Relaxed structures: R-3m TlSbTe2(01-12) on Pnma MoO3(100)

2 cells of TlSbTe2(01-12) on 5 of MoO3(100), with [01-1-1] along [02-1]; the film is strained by +2.9% and −3.9% in the plane and +0.9% along its normal. The learned potential PET-MAD placed the film on the substrate, for up to three pairs of terminations. DFT then relaxed up to 6 Å on each side of the interface, with the rest of the substrate held and the rest of the film rigid, and the same atoms of each slab alone.

The strained slab of R-3m TlSbTe2(01-12) alone (14 Sb, 28 Te and 14 Tl atoms), relaxed in r2SCAN+rVV10:
56
Lattice="-7.3737 3.9015 0 -3.6869 -7.8029 0 0 0 40.32" pbc="T T F"
Te -4.733 -5.985 7.446
Te -2.887 -2.086 7.442
Sb -2.491 -4.639 8.766
Tl -6.249 -2.571 8.821
Sb -0.649 -0.738 8.761
Tl -4.406 1.32 8.814
Te -8.962 -3.679 10.547
Te -7.121 0.231 10.545
Te -4.035 -3.941 11.02
Te -2.189 -0.04 11.019
Tl -6.64 -2.41 12.568
Tl -4.794 1.488 12.571
Sb -3.616 -6.524 12.652
Sb -1.775 -2.623 12.652
Te -8.929 -1.186 14.432
Te -7.086 2.716 14.432
Te -5.788 -5.36 14.534
Te -3.945 -1.458 14.534
Tl -8.371 -3.959 16.331
Sb -3.762 -3.964 16.33
Tl -6.528 -0.058 16.331
Sb -1.919 -0.062 16.33
Te -3.571 -6.46 18.121
Te -1.727 -2.558 18.121
Te -5.96 -2.831 18.223
Te -4.117 1.071 18.223
Sb -5.777 -5.336 20.019
Tl -8.543 -1.43 20.02
Sb -3.934 -1.434 20.019
Tl -6.699 2.472 20.02
Te -3.742 -3.93 21.81
Te -1.899 -0.029 21.81
Te -7.975 -4.203 21.912
Te -6.132 -0.302 21.912
Tl -3.184 -6.704 23.709
Sb -5.949 -2.807 23.708
Tl -1.34 -2.802 23.709
Sb -4.106 1.095 23.708
Te -5.757 -5.303 25.499
Te -3.914 -1.401 25.499
Te -8.147 -1.674 25.601
Te -6.303 2.228 25.601
Tl -3.26 -4.217 27.424
Sb -8.049 -4.112 27.397
Tl -1.417 -0.315 27.424
Sb -6.206 -0.21 27.397
Te -10.06 -3.029 29.231
Te -8.217 0.873 29.231
Te -5.797 -2.733 29.273
Te -3.953 1.169 29.273
Tl -5.234 -5.384 31.208
Sb -7.762 -1.78 31.152
Tl -3.39 -1.482 31.208
Sb -5.918 2.122 31.152
Te -7.77 -4.146 32.878
Te -5.927 -0.245 32.878
